Relaxed structures from a DFT study of the aqueous cleavage of the Si-O bond of Si-OH at a corner of the cube Si8O12, whose other corners bear H (a cluster model of SiO2) by HF2⁻; 3 further explicit waters

They can include metastable forms and fragments. Learned potentials proposed many of the starting structures.

The reactants' complex (2 F, 15 H, 16 O and 8 Si atoms, charge -1, singlet), relaxed in B3LYP-D4 in a continuum of water:
41
pbc="F F F"
O -0.471 -3.243 1.19
Si -2.005 -3.608 0.777
O -3.014 -2.524 1.458
Si -3.513 -0.977 1.601
O -2.323 -0.099 2.289
Si -0.776 0.423 2.21
O 0.214 -0.876 2.187
Si 0.755 -2.195 1.4
O 1.33 -1.733 -0.064
Si 0.905 -1.206 -1.56
O -0.282 -2.156 -2.145
Si -1.845 -2.622 -2.176
O -2.146 -3.521 -0.847
O -2.8 -1.301 -2.152
Si -3.358 0.028 -1.387
O -3.832 -0.383 0.117
O -2.158 1.127 -1.288
Si -0.64 1.428 -0.782
O -0.248 2.919 -1.242
O -0.579 1.27 0.837
O 0.36 0.319 -1.435
F 2.819 5.873 -0.451
F 2.093 3.623 -0.488
O 3.585 1.749 -1.847
O 3.756 0.025 0.399
O 2.538 2.123 1.701
H -2.34 -4.954 1.232
H -4.714 -0.918 2.43
H -0.479 1.253 3.373
H 1.832 -2.822 2.162
H 2.071 -1.264 -2.435
H -2.11 -3.409 -3.376
H -4.484 0.59 -2.128
H 0.656 3.257 -0.974
H 3.175 2.597 2.257
H 3.057 2.452 -1.414
H 3.692 1.075 -1.14
H 3.3 0.721 0.934
H 3.102 -0.686 0.304
H 2.51 4.919 -0.468
H 2.369 2.726 0.938

The products' complex (2 F, 15 H, 16 O and 8 Si atoms, charge -1, singlet), relaxed in B3LYP-D4 in a continuum of water:
41
pbc="F F F"
O 2.501 -1.51 -2.374
Si 1.084 -2.246 -2.695
O -0.114 -1.143 -2.753
Si -0.981 0.01 -2
O -0.01 1.255 -1.567
Si 1.316 1.68 -0.701
O 2.652 0.867 -1.168
Si 3.369 -0.591 -1.342
O 3.551 -1.37 0.08
Si 2.791 -2.035 1.369
O 1.786 -3.244 0.915
Si 0.48 -3.659 0.029
O 0.761 -3.358 -1.55
O -0.873 -2.877 0.504
Si -1.619 -1.437 0.693
O -1.785 -0.629 -0.725
O -0.836 -0.5 1.791
Si 0.725 0.077 1.738
O -2.648 1.655 2.542
O 1.031 1.484 0.903
O 1.977 -0.893 2.211
F 0.603 0.85 3.202
F 0.842 -0.773 0.087
O -0.825 3.595 1.736
O -2.004 3.607 -0.792
O -3.829 1.71 0.046
H 1.179 -2.913 -3.992
H -1.98 0.535 -2.93
H 1.549 3.104 -0.939
H 4.697 -0.375 -1.913
H 3.814 -2.608 2.244
H 0.254 -5.094 0.197
H -2.964 -1.69 1.207
H -2.081 0.863 2.487
H -2.023 2.397 2.352
H -1.213 3.689 0.833
H -0.075 2.984 1.606
H -1.374 3.13 -1.356
H -3.57 0.875 -0.373
H -2.69 2.93 -0.568
H -3.469 1.646 0.967

An intermediate (2 F, 15 H, 16 O and 8 Si atoms, charge -1, singlet), relaxed in B3LYP-D4 in a continuum of water:
41
pbc="F F F"
O 2.925 1.407 -2.509
Si 2.317 2.8 -1.923
O 2.55 2.88 -0.313
Si 2.268 2.219 1.152
O 2.912 0.719 1.213
Si 2.902 -0.789 0.576
O 3.284 -0.779 -1.016
Si 2.887 -0.224 -2.501
O 1.423 -0.747 -3.004
Si -0.19 -0.744 -2.725
O -0.811 0.77 -2.752
Si -0.764 2.263 -2.087
O 0.727 2.901 -2.263
O -1.186 2.257 -0.509
Si -0.817 1.725 0.995
O 0.666 2.233 1.467
O -0.908 0.092 1.066
Si -0.025 -1.02 0.215
O -0.843 -2.41 0.955
O 1.443 -1.498 0.808
O -0.524 -1.471 -1.295
F 0.837 0.383 -0.574
F -3.229 -2.453 0.739
O -3.393 -1.798 3.305
O -0.777 -2.512 3.563
O -4.028 -0.31 -0.617
H 3.008 3.921 -2.557
H 2.934 3.035 2.167
H 3.913 -1.58 1.276
H 3.888 -0.718 -3.446
H -0.832 -1.512 -3.791
H -1.72 3.105 -2.806
H -1.801 2.283 1.922
H -0.709 -2.483 1.956
H -1.908 -2.451 0.814
H -4.044 -2.359 3.752
H -3.438 -2.054 2.348
H -0.264 -1.785 3.947
H -1.727 -2.23 3.631
H -3.709 -1.104 -0.122
H -3.237 0.037 -1.055
